Relaxed structures: I-43m Pd16S7(110) on Fd-3m Ti2C(110)

2 cells of Pd16S7(110) on 2 of Ti2C(110), with [001] along [001]; the film is strained by −3.9% and −3.9% in the plane and +4.9% along its normal. The learned potential PET-MAD placed the film on the substrate, for up to three pairs of terminations. DFT then relaxed up to 6 Å on each side of the interface, with the rest of the substrate held and the rest of the film rigid, and the same atoms of each slab alone.

The interface (32 C, 64 Pd, 28 S and 64 Ti atoms), relaxed in r2SCAN+rVV10:
188
Lattice="0 8.6118 0 -12.179 0 0 0 0 38.4" pbc="T T F"
Ti -9.137 1.04 7.122
Ti -3.047 1.04 7.122
Ti -6.091 1.114 7.119
Ti -0.001 1.114 7.119
C -12.169 3.021 7.055
C -6.08 3.021 7.055
C -9.127 7.747 7.05
C -3.037 7.747 7.05
Ti -10.757 3.2 8.448
Ti -7.504 3.202 8.444
Ti -4.667 3.2 8.448
Ti -1.415 3.202 8.444
Ti -10.548 7.561 8.442
Ti -7.712 7.564 8.444
Ti -4.458 7.561 8.442
Ti -1.622 7.564 8.444
C -10.654 1.073 8.508
C -7.611 1.076 8.506
C -4.565 1.073 8.508
C -1.521 1.076 8.506
Ti -9.133 1.043 9.97
Ti -3.043 1.043 9.97
Ti -12.177 1.108 9.967
Ti -6.088 1.108 9.967
C -12.176 3.234 9.971
C -6.087 3.234 9.971
C -9.131 7.528 9.969
C -3.042 7.528 9.969
Ti -6.089 5.34 10.082
Ti 0.001 5.34 10.082
Ti -9.135 5.425 10.083
Ti -3.045 5.425 10.083
Ti -10.726 3.279 11.498
Ti -7.542 3.278 11.496
Ti -4.636 3.279 11.498
Ti -1.453 3.278 11.496
C -10.655 5.38 11.512
C -7.611 5.381 11.513
C -4.566 5.38 11.512
C -1.521 5.381 11.513
Ti -10.59 7.486 11.494
Ti -7.68 7.486 11.498
Ti -4.5 7.486 11.494
Ti -1.59 7.486 11.498
Ti -6.09 5.331 12.943
Ti 0 5.331 12.943
Ti -9.134 5.434 12.943
Ti -3.045 5.434 12.943
C -6.09 3.229 13.015
C 0 3.229 13.015
C -9.134 7.535 13.015
C -3.045 7.535 13.015
Ti -9.134 1.025 13.088
Ti -3.045 1.025 13.088
Ti -6.09 1.127 13.088
Ti 0 1.127 13.088
C -10.656 1.071 14.522
C -7.605 1.083 14.517
C -4.575 1.079 14.513
C -1.523 1.085 14.517
Ti -10.722 3.184 14.526
Ti -4.632 3.194 14.531
Ti -1.441 3.193 14.533
Ti -4.491 7.585 14.543
Ti -1.601 7.587 14.544
Ti -7.521 3.195 14.553
Ti -10.572 7.578 14.556
Ti -7.683 7.584 14.56
Ti -3.052 1.038 15.943
Ti -9.124 1.023 15.951
Ti -12.177 1.13 15.957
Ti -6.075 1.148 15.966
C -12.158 3.263 16.024
C -6.04 3.261 16.058
C -9.129 7.532 16.096
C -3.052 7.542 16.069
Ti -6.072 5.341 16.2
Ti -12.141 5.366 16.186
Ti -9.093 5.447 16.213
Ti -3.016 5.461 16.205
Ti -7.546 3.234 17.519
Ti -10.655 3.267 17.514
Ti -4.493 3.319 17.525
Ti -1.445 3.303 17.502
Ti -1.516 7.528 17.535
C -10.619 5.368 17.636
C -4.543 5.443 17.639
C -1.482 5.412 17.629
Ti -7.654 7.516 17.636
Ti -4.515 7.506 17.608
C -7.58 5.383 17.667
Ti -10.535 7.477 17.68
Pd -2.655 1.154 18.427
Pd -11.975 1.026 18.509
Pd -9.145 1.329 18.457
Pd -5.503 1.268 18.523
Ti -12.145 5.308 19.111
Ti -9.082 5.256 19.137
Ti -6.075 5.359 19.125
Ti -2.973 5.421 19.153
Pd -6.367 7.801 19.844
Pd -1.116 2.927 19.911
Pd -7.437 2.768 19.992
Pd -10.546 3.115 20.018
Pd -3.816 7.838 19.998
S -4.552 3.725 20.06
S -11.131 7.279 20.129
Pd -1.231 7.642 20.079
Pd -8.972 7.858 20.097
Pd -3.433 1.916 20.905
S -7.66 4.894 21.066
S -1.378 4.935 21.08
S -7.494 0.556 21.376
Pd -10.515 5.521 21.503
S -1.649 0.741 21.596
Pd -9.215 1.849 22.034
Pd -6.018 6.244 22.01
Pd -3.076 6.175 21.996
Pd -12.02 1.99 22.159
Pd -5.538 1.293 22.356
Pd -4.596 3.961 22.483
Pd -10.758 8.148 22.477
S -10.539 3.622 22.814
S -4.522 7.8 22.781
Pd -2.023 3.445 22.903
Pd -7.182 3.458 22.933
Pd -8.171 7.641 22.947
Pd -1.113 7.708 23.071
S -10.68 0.392 24.62
S -6.44 1.984 24.588
S -2.757 1.986 24.577
Pd -12.07 3.851 24.636
S -4.579 4.726 24.64
S -8.853 6.216 24.624
S -0.309 6.228 24.619
Pd -6.005 8.166 24.623
Pd -8.587 1.206 24.667
Pd -0.595 1.239 24.706
Pd -9.248 3.81 24.74
Pd -6.677 5.542 24.672
Pd -2.478 5.525 24.685
Pd -3.21 8.148 24.73
Pd -4.592 1.514 26.217
Pd -10.681 5.82 26.217
Pd -2.021 3.333 26.278
Pd -7.118 3.369 26.293
Pd -8.11 7.639 26.278
Pd -1.029 7.675 26.293
S -10.66 3.511 26.747
S -4.57 7.817 26.747
Pd -4.565 4.105 26.858
Pd -10.655 8.411 26.858
Pd -0.01 1.946 27.423
Pd -9.125 1.95 27.415
Pd -6.099 6.252 27.423
Pd -3.035 6.256 27.415
S -7.59 0.391 27.996
S -1.556 0.4 28.018
S -7.645 4.706 28.018
S -1.5 4.697 27.996
Pd -6.091 2.007 28.474
Pd -3.062 2.01 28.469
Pd -9.152 6.316 28.469
Pd -0.002 6.313 28.474
Pd -10.663 4.182 29.061
Pd -4.573 8.488 29.061
S -4.575 3.59 29.158
S -10.664 7.896 29.158
Pd -10.66 1.588 29.684
Pd -8.209 3.283 29.711
Pd -0.943 3.29 29.7
Pd -4.571 5.894 29.684
Pd -7.032 7.596 29.7
Pd -2.12 7.589 29.711
Pd -5.973 3.891 31.048
Pd -12.063 8.197 31.048
Pd -6.679 1.316 31.136
Pd -2.471 1.317 31.134
Pd -3.176 3.889 31.05
Pd -8.561 5.623 31.134
Pd -0.59 5.622 31.136
Pd -9.266 8.195 31.05
S -4.575 0.539 31.258
S -10.664 4.845 31.258
S -8.896 1.85 31.387
S -0.253 1.855 31.375
S -6.342 6.161 31.375
S -2.806 6.156 31.387

The strained slab of I-43m Pd16S7(110) alone (64 Pd and 28 S atoms), relaxed in r2SCAN+rVV10:
92
Lattice="0 8.6118 0 -12.179 0 0 0 0 25.6" pbc="T T F"
Pd -10.642 1.677 7.019
Pd -8.108 2.665 7.004
Pd -0.493 3.472 7.021
Pd -4.553 5.983 7.019
Pd -2.018 6.972 7.003
Pd -6.583 7.779 7.022
S -4.438 3.779 7.247
S -10.526 8.085 7.247
Pd -2.837 2.291 7.82
Pd -8.926 6.597 7.821
Pd -10.157 4.179 7.925
Pd -4.067 8.485 7.925
Pd -5.755 2.034 7.956
Pd -11.844 6.34 7.954
S -1.631 0.385 8.085
S -7.72 4.69 8.085
S -7.52 0.685 8.309
S -1.431 4.99 8.306
Pd -0.133 1.872 9.162
Pd -6.222 6.178 9.162
Pd -9.163 1.948 9.422
Pd -3.073 6.254 9.422
Pd -4.554 4.064 9.595
Pd -10.644 8.37 9.595
S -10.8 3.42 10.006
Pd -7.118 3.514 10.022
S -4.71 7.725 10.007
Pd -1.029 7.82 10.021
Pd -1.975 3.571 10.123
Pd -8.065 7.876 10.124
Pd -4.476 1.458 10.252
Pd -10.565 5.763 10.251
S -6.453 2.098 11.749
S -0.364 6.404 11.748
S -10.646 0.435 11.833
S -2.668 2.039 11.756
Pd -9.202 3.917 11.833
S -4.556 4.741 11.833
S -8.758 6.343 11.757
Pd -3.112 8.223 11.832
Pd -8.571 1.284 11.948
Pd -0.545 1.284 11.857
Pd -12.076 3.926 11.896
Pd -6.635 5.589 11.857
Pd -2.482 5.59 11.948
Pd -5.986 8.232 11.897
Pd -4.582 1.583 13.421
Pd -10.671 5.888 13.421
Pd -7.109 3.438 13.497
Pd -2.011 3.402 13.482
Pd -8.1 7.707 13.482
Pd -1.019 7.744 13.497
S -10.65 3.579 13.95
S -4.561 7.885 13.95
Pd -4.555 4.173 14.062
Pd -10.645 8.479 14.062
Pd -9.115 2.019 14.619
Pd 0 2.014 14.627
Pd -6.089 6.32 14.627
Pd -3.026 6.324 14.619
S -7.58 0.459 15.2
S -1.546 0.468 15.222
S -7.635 4.774 15.222
S -1.49 4.765 15.2
Pd -6.081 2.075 15.678
Pd -3.052 2.079 15.673
Pd -12.171 6.381 15.678
Pd -9.142 6.384 15.673
Pd -10.653 4.25 16.265
Pd -4.563 8.556 16.265
S -4.565 3.658 16.362
S -10.654 7.964 16.362
Pd -10.65 1.656 16.888
Pd -8.199 3.351 16.915
Pd -0.933 3.358 16.904
Pd -4.561 5.962 16.888
Pd -7.023 7.664 16.904
Pd -2.11 7.657 16.915
Pd -6.67 1.384 18.34
Pd -2.461 1.385 18.338
Pd -5.963 3.959 18.252
Pd -3.167 3.957 18.254
Pd -8.551 5.691 18.338
Pd -0.58 5.69 18.34
Pd -12.053 8.265 18.252
Pd -9.256 8.263 18.254
S -4.565 0.608 18.462
S -10.654 4.913 18.462
S -8.886 1.918 18.591
S -0.243 1.923 18.578
S -6.332 6.229 18.578
S -2.796 6.224 18.591

The interface (32 C, 64 Pd, 28 S and 64 Ti atoms), relaxed in r2SCAN+rVV10:
188
Lattice="0 8.6118 0 -12.179 0 0 0 0 38.4" pbc="T T F"
C -12.169 3.021 7.024
C -6.08 3.021 7.024
C -9.127 7.747 7.02
C -3.037 7.747 7.02
Ti -9.137 1.04 7.091
Ti -3.047 1.04 7.091
Ti -6.091 1.114 7.088
Ti -0.001 1.114 7.088
Ti -10.757 3.2 8.418
Ti -7.504 3.202 8.413
Ti -4.667 3.2 8.418
Ti -1.415 3.202 8.413
Ti -10.548 7.561 8.412
Ti -7.712 7.564 8.414
Ti -4.458 7.561 8.412
Ti -1.622 7.564 8.414
C -10.654 1.073 8.477
C -7.611 1.076 8.475
C -4.565 1.073 8.477
C -1.521 1.076 8.475
Ti -9.133 1.043 9.94
Ti -3.043 1.043 9.94
Ti -12.177 1.108 9.937
Ti -6.088 1.108 9.937
C -12.176 3.234 9.941
C -6.087 3.234 9.941
C -9.131 7.528 9.938
C -3.042 7.528 9.938
Ti -6.089 5.34 10.051
Ti 0.001 5.34 10.051
Ti -9.135 5.425 10.053
Ti -3.045 5.425 10.053
Ti -10.726 3.279 11.468
Ti -7.542 3.278 11.465
Ti -4.636 3.279 11.468
Ti -1.453 3.278 11.465
C -10.655 5.38 11.482
C -7.611 5.381 11.482
C -4.566 5.38 11.482
C -1.521 5.381 11.482
Ti -10.59 7.486 11.464
Ti -7.68 7.486 11.467
Ti -4.5 7.486 11.464
Ti -1.59 7.486 11.467
Ti -6.09 5.331 12.913
Ti 0 5.331 12.913
Ti -9.134 5.434 12.913
Ti -3.045 5.434 12.913
C -6.09 3.229 12.985
C 0 3.229 12.985
C -9.134 7.535 12.985
C -3.045 7.535 12.985
Ti -9.134 1.025 13.057
Ti -3.045 1.025 13.057
Ti -6.09 1.127 13.057
Ti 0 1.127 13.057
C -10.663 1.08 14.483
C -7.611 1.074 14.488
C -4.57 1.078 14.499
C -1.524 1.072 14.489
Ti -10.744 3.188 14.525
Ti -7.545 3.185 14.514
Ti -4.662 3.191 14.513
Ti -1.452 3.174 14.52
Ti -10.593 7.578 14.505
Ti -7.696 7.575 14.52
Ti -4.489 7.576 14.496
Ti -1.596 7.581 14.511
Ti -9.139 1.028 15.904
Ti -3.051 0.995 15.942
Ti -6.091 1.146 15.95
Ti -0.006 1.13 15.933
C -0.011 3.227 16.038
C -9.161 7.527 16.016
C -3.039 7.513 16.025
C -6.121 3.238 16.051
Ti -6.133 5.331 16.129
Ti -0.017 5.328 16.13
Ti -9.17 5.42 16.132
Ti -3.048 5.435 16.152
Ti -1.481 3.248 17.541
Ti -10.691 3.303 17.526
Ti -7.672 3.306 17.527
Ti -4.597 3.328 17.504
Ti -4.522 7.444 17.53
Ti -10.685 7.492 17.459
Ti -7.703 7.492 17.485
Ti -1.536 7.491 17.529
C -10.683 5.398 17.615
C -7.647 5.404 17.612
C -4.562 5.369 17.566
C -1.58 5.357 17.578
S -4.534 1.078 17.903
Pd -9.293 1.255 18.407
Pd -11.995 1.021 18.534
Pd -6.69 1.017 18.707
Pd -2.472 1.163 18.824
Ti -6.068 5.328 18.997
Ti -0.088 5.35 18.99
Ti -9.166 5.412 19.073
Ti -3.095 5.436 19.165
S -9.247 7.774 19.45
S -11.573 3.161 19.803
S -6.912 3.229 19.848
S -4.845 7.274 19.926
S -1.487 7.391 19.892
Pd -4.492 3.106 20.095
Pd -1.818 3.368 20.163
Pd -11.316 7.334 20.188
Pd -7.204 7.279 20.214
Pd -9.272 3.262 20.429
Pd -0.79 0.627 21.315
Pd -5.573 0.563 21.405
Pd -11.768 4.846 21.506
Pd -6.761 4.861 21.535
Pd -3.159 7.425 21.574
S -9.263 1.064 22.09
Pd -3.158 1.54 22.144
S -3.146 5.131 22.086
Pd -9.27 5.758 22.104
Pd -10.744 8.004 22.734
Pd -7.79 8.007 22.747
Pd -4.71 3.622 22.78
Pd -1.607 3.603 22.831
S -6.185 1.969 23.115
S -0.11 1.967 23.09
S -6.305 6.378 23.192
S -0.021 6.352 23.189
Pd -10.759 3.562 23.746
Pd -7.717 3.561 23.763
Pd -4.702 7.898 23.784
Pd -1.596 7.912 23.75
Pd -3.139 5.765 24.348
S -3.152 0.859 24.388
Pd -9.241 1.463 24.358
S -9.243 5.137 24.437
Pd -11.791 0.705 24.913
Pd -6.695 0.673 24.924
Pd -5.702 5.011 24.913
Pd -0.605 4.979 24.924
Pd -3.173 3.16 24.987
Pd -9.262 7.466 24.987
Pd -1.711 1.192 26.541
Pd -11.319 2.869 26.541
Pd -7.18 2.864 26.527
Pd -7.8 5.498 26.541
Pd -5.23 7.175 26.541
Pd -1.09 7.17 26.527
Pd -4.612 1.199 26.55
S -9.248 2.004 26.554
S -5.044 3.611 26.627
S -1.278 3.597 26.636
Pd -10.701 5.505 26.55
S -3.159 6.31 26.554
S -11.134 7.917 26.627
S -7.368 7.903 26.636
Pd -3.147 3.055 28.168
Pd -9.236 7.361 28.168
Pd -11.824 0.768 28.314
Pd -6.669 0.766 28.31
Pd -5.735 5.074 28.314
Pd -0.58 5.072 28.31
S -3.171 0.737 28.386
S -9.261 5.043 28.386
Pd -9.246 1.313 28.765
Pd -3.156 5.619 28.765
Pd -7.755 3.517 29.147
Pd -1.665 7.823 29.147
Pd -10.752 3.509 29.175
Pd -4.662 7.815 29.175
S -6.219 2.097 30.149
S -0.13 6.403 30.149
S -0.093 2.067 30.172
S -6.183 6.373 30.172
Pd -4.635 3.629 30.457
Pd -1.649 3.631 30.467
Pd -10.725 7.935 30.457
Pd -7.738 7.937 30.467
Pd -3.14 1.392 30.583
Pd -9.23 5.698 30.583
S -9.235 0.939 31.089
S -3.145 5.244 31.089
Pd -5.5 0.42 31.425
Pd -0.809 0.353 31.417
Pd -9.248 3.159 31.44
Pd -11.59 4.726 31.425
Pd -6.898 4.659 31.417
Pd -3.159 7.465 31.44

The strained slab of I-43m Pd16S7(110) alone (64 Pd and 28 S atoms), relaxed in r2SCAN+rVV10:
92
Lattice="0 8.6118 0 -12.179 0 0 0 0 25.6" pbc="T T F"
S -10.997 3.486 6.967
S -7.508 3.481 6.967
S -4.907 7.793 6.967
S -1.419 7.786 6.967
S -3.163 2.325 7.072
S -9.252 6.631 7.072
Pd -5.303 2.942 7.19
Pd -1.023 2.942 7.185
Pd -11.393 7.247 7.19
Pd -7.113 7.248 7.186
Pd -10.647 1.242 7.342
Pd -7.864 1.239 7.346
Pd -4.558 5.548 7.342
Pd -1.775 5.545 7.346
Pd -0.738 0.603 8.647
Pd -6.827 4.909 8.647
Pd -5.593 0.601 8.652
Pd -9.252 3.246 8.683
Pd -11.683 4.907 8.652
Pd -3.162 7.552 8.683
S -9.261 0.95 9.232
S -3.171 5.256 9.232
Pd -3.166 1.569 9.276
Pd -9.255 5.875 9.276
Pd -4.697 3.657 9.862
Pd -1.643 3.661 9.859
Pd -10.787 7.963 9.862
Pd -7.732 7.967 9.859
S -6.163 2.018 10.375
S -0.168 2.032 10.359
S -6.257 6.338 10.359
S -0.073 6.324 10.375
Pd -10.81 3.598 10.951
Pd -7.687 3.602 10.954
Pd -4.72 7.904 10.951
Pd -1.598 7.908 10.953
S -3.161 0.87 11.548
Pd -9.247 1.482 11.498
S -9.251 5.176 11.548
Pd -3.158 5.787 11.498
Pd -11.8 0.704 12.09
Pd -6.703 0.672 12.102
Pd -5.71 5.01 12.09
Pd -0.614 4.978 12.102
Pd -3.181 3.159 12.164
Pd -9.271 7.465 12.164
Pd -4.62 1.197 13.728
Pd -1.719 1.191 13.718
S -9.257 2.003 13.732
Pd -11.328 2.868 13.718
Pd -7.188 2.863 13.704
Pd -10.71 5.503 13.728
Pd -7.809 5.497 13.718
S -3.167 6.309 13.732
Pd -5.238 7.173 13.718
Pd -1.099 7.169 13.704
S -5.053 3.609 13.804
S -1.286 3.596 13.813
S -11.142 7.915 13.804
S -7.376 7.902 13.813
Pd -3.155 3.054 15.345
Pd -9.245 7.359 15.345
Pd -11.833 0.767 15.491
Pd -6.677 0.765 15.487
Pd -5.743 5.072 15.491
Pd -0.588 5.071 15.487
S -3.179 0.736 15.563
S -9.269 5.042 15.563
Pd -9.254 1.312 15.943
Pd -3.165 5.617 15.943
Pd -7.763 3.515 16.324
Pd -1.674 7.821 16.324
Pd -10.76 3.507 16.352
Pd -4.671 7.813 16.352
S -6.228 2.096 17.327
S -0.102 2.066 17.349
S -6.191 6.372 17.349
S -0.138 6.402 17.327
Pd -4.643 3.628 17.634
Pd -1.657 3.63 17.644
Pd -10.733 7.934 17.634
Pd -7.747 7.936 17.644
Pd -3.148 1.39 17.76
Pd -9.238 5.696 17.76
S -9.243 0.937 18.266
S -3.153 5.243 18.266
Pd -5.509 0.418 18.602
Pd -0.817 0.352 18.594
Pd -9.257 3.158 18.617
Pd -11.598 4.724 18.602
Pd -6.907 4.658 18.594
Pd -3.167 7.463 18.617

The interface (32 C, 64 Pd, 28 S and 64 Ti atoms), relaxed in r2SCAN+rVV10:
188
Lattice="0 8.6118 0 -12.179 0 0 0 0 38.4" pbc="T T F"
Ti -12.177 1.136 7.001
Ti -6.088 1.136 7.001
C -12.172 3.052 6.954
C -6.082 3.052 6.954
Ti -9.133 0.985 7.059
Ti -3.043 0.985 7.059
Ti -10.752 3.211 8.329
Ti -7.51 3.213 8.323
Ti -4.662 3.211 8.329
Ti -1.421 3.213 8.323
C -10.653 1.091 8.416
C -7.609 1.091 8.413
C -4.564 1.091 8.416
C -1.519 1.091 8.413
Ti -10.583 7.594 8.417
Ti -7.683 7.596 8.416
Ti -4.493 7.594 8.417
Ti -1.594 7.596 8.416
Ti -9.131 1.032 9.873
Ti -3.042 1.032 9.873
Ti -12.176 1.127 9.866
Ti -6.086 1.127 9.866
C -12.177 3.244 9.867
C -6.087 3.244 9.867
C -9.132 7.522 9.886
C -3.042 7.522 9.886
Ti -6.09 5.336 9.985
Ti 0 5.336 9.985
Ti -9.134 5.428 9.968
Ti -3.045 5.428 9.968
Ti -10.727 3.28 11.397
Ti -7.542 3.279 11.394
Ti -4.637 3.28 11.397
Ti -1.452 3.279 11.394
C -10.655 5.381 11.413
C -7.611 5.381 11.412
C -4.566 5.381 11.413
C -1.521 5.381 11.412
Ti -10.59 7.486 11.402
Ti -7.679 7.486 11.404
Ti -4.501 7.486 11.402
Ti -1.59 7.486 11.404
Ti -6.09 5.331 12.845
Ti 0 5.331 12.845
Ti -9.134 5.434 12.845
Ti -3.045 5.434 12.845
C -6.09 3.229 12.917
C 0 3.229 12.917
C -9.134 7.535 12.917
C -3.045 7.535 12.917
Ti -9.134 1.025 12.989
Ti -3.045 1.025 12.989
Ti -6.09 1.127 12.989
Ti 0 1.127 12.989
C -10.648 1.08 14.421
C -7.614 1.084 14.435
C -4.571 1.079 14.428
C -1.526 1.072 14.417
Ti -10.722 3.179 14.43
Ti -1.457 3.179 14.423
Ti -10.585 7.585 14.419
Ti -7.676 7.59 14.425
Ti -1.606 7.584 14.449
Ti -7.534 3.181 14.461
Ti -4.648 3.187 14.472
Ti -4.499 7.587 14.467
Ti 0 1.137 15.844
Ti -9.134 1.029 15.88
Ti -3.053 1.034 15.855
Ti -6.084 1.141 15.884
C -12.173 3.233 15.927
C -9.12 7.509 15.911
C -6.111 3.24 16.01
Ti -0.001 5.323 16.002
Ti -9.113 5.408 16.033
Ti -3.069 5.437 16.048
C -3.056 7.539 15.996
Ti -6.074 5.322 16.155
Ti -1.534 3.243 17.346
C -1.528 5.392 17.422
Ti -10.635 7.471 17.352
Ti -7.651 7.489 17.413
Ti -10.766 3.25 17.51
Ti -4.621 3.241 17.535
C -10.667 5.362 17.454
Ti -1.581 7.511 17.519
Ti -7.54 3.257 17.616
C -7.602 5.373 17.569
C -4.521 5.38 17.556
Ti -4.454 7.521 17.575
Pd -0.04 0.985 18.402
Pd -3.081 1.218 18.423
Pd -6.172 1.014 18.485
Pd -9.189 0.95 18.648
Ti -2.947 5.272 18.95
Ti -9.18 5.503 18.925
Ti -0.043 5.451 18.869
C -9.192 7.576 18.894
Ti -6 5.448 19.087
C -2.842 7.49 19.082
S -9.332 3.063 19.419
Pd -1.258 3.134 19.782
Pd -10.949 7.596 19.964
Pd -7.473 7.653 20.014
Pd -4.184 3.062 20.055
S -4.056 6.991 20.214
Pd -1.67 0.054 20.474
Pd -10.893 4.159 20.764
Pd -7.94 4.199 20.825
Pd -4.993 0.325 20.878
S -6.312 2.174 20.96
S -0.096 6.032 21.198
S -0.298 1.671 21.334
S -6.595 5.941 21.405
Pd -1.854 4.689 21.881
Pd -7.753 0.621 22.092
Pd -10.797 0.422 22.173
Pd -4.801 4.624 22.153
Pd -3.377 6.874 22.507
Pd -9.425 2.66 22.739
Pd -3.183 0.884 22.828
S -9.209 7.592 22.841
S -3.232 3.167 22.864
Pd -9.417 5.281 22.936
Pd -0.75 7.491 22.917
Pd -12.039 3.165 23.062
Pd -6.841 3.174 23.07
Pd -5.915 7.486 23.069
S -5.08 0.321 24.643
S -1.42 0.308 24.612
S -11.193 4.641 24.621
Pd -10.809 7.025 24.641
Pd -4.691 2.707 24.684
S -7.515 4.657 24.693
Pd -1.163 5.372 24.677
S -3.252 6.182 24.718
Pd -11.455 1.042 24.782
Pd -7.237 1.04 24.796
S -9.347 1.796 24.808
Pd -1.891 2.743 24.763
Pd -5.344 5.362 24.762
Pd -7.978 7.058 24.789
Pd -3.273 0.785 26.3
Pd -9.363 5.091 26.3
Pd -11.889 3.236 26.376
Pd -6.792 3.272 26.361
Pd -5.8 7.542 26.376
Pd -0.702 7.578 26.361
S -3.252 3.094 26.829
S -9.341 7.4 26.829
Pd -9.336 2.501 26.941
Pd -3.247 6.806 26.941
Pd -7.806 0.349 27.498
Pd -10.87 0.354 27.506
Pd -4.78 4.66 27.506
Pd -1.717 4.655 27.498
S -6.271 1.909 28.078
S -0.237 1.9 28.101
S -6.327 6.206 28.101
S -0.181 6.215 28.078
Pd -4.773 0.292 28.557
Pd -1.744 0.289 28.552
Pd -10.862 4.598 28.557
Pd -7.833 4.595 28.552
Pd -3.255 2.424 29.144
Pd -9.344 6.73 29.144
S -9.346 3.016 29.241
S -3.256 7.322 29.241
Pd -9.341 0.712 29.767
Pd -5.714 3.316 29.783
Pd -0.801 3.323 29.794
Pd -3.252 5.018 29.767
Pd -11.803 7.622 29.783
Pd -6.891 7.629 29.794
Pd -10.744 2.714 31.131
Pd -7.947 2.717 31.133
Pd -4.655 7.02 31.131
Pd -1.858 7.023 31.133
Pd -5.361 0.984 31.219
Pd -1.153 0.982 31.217
Pd -11.45 5.29 31.219
Pd -7.242 5.288 31.217
S -3.256 1.76 31.341
S -9.346 6.066 31.341
S -11.113 0.445 31.458
S -7.577 0.45 31.47
S -5.024 4.75 31.458
S -1.487 4.756 31.47
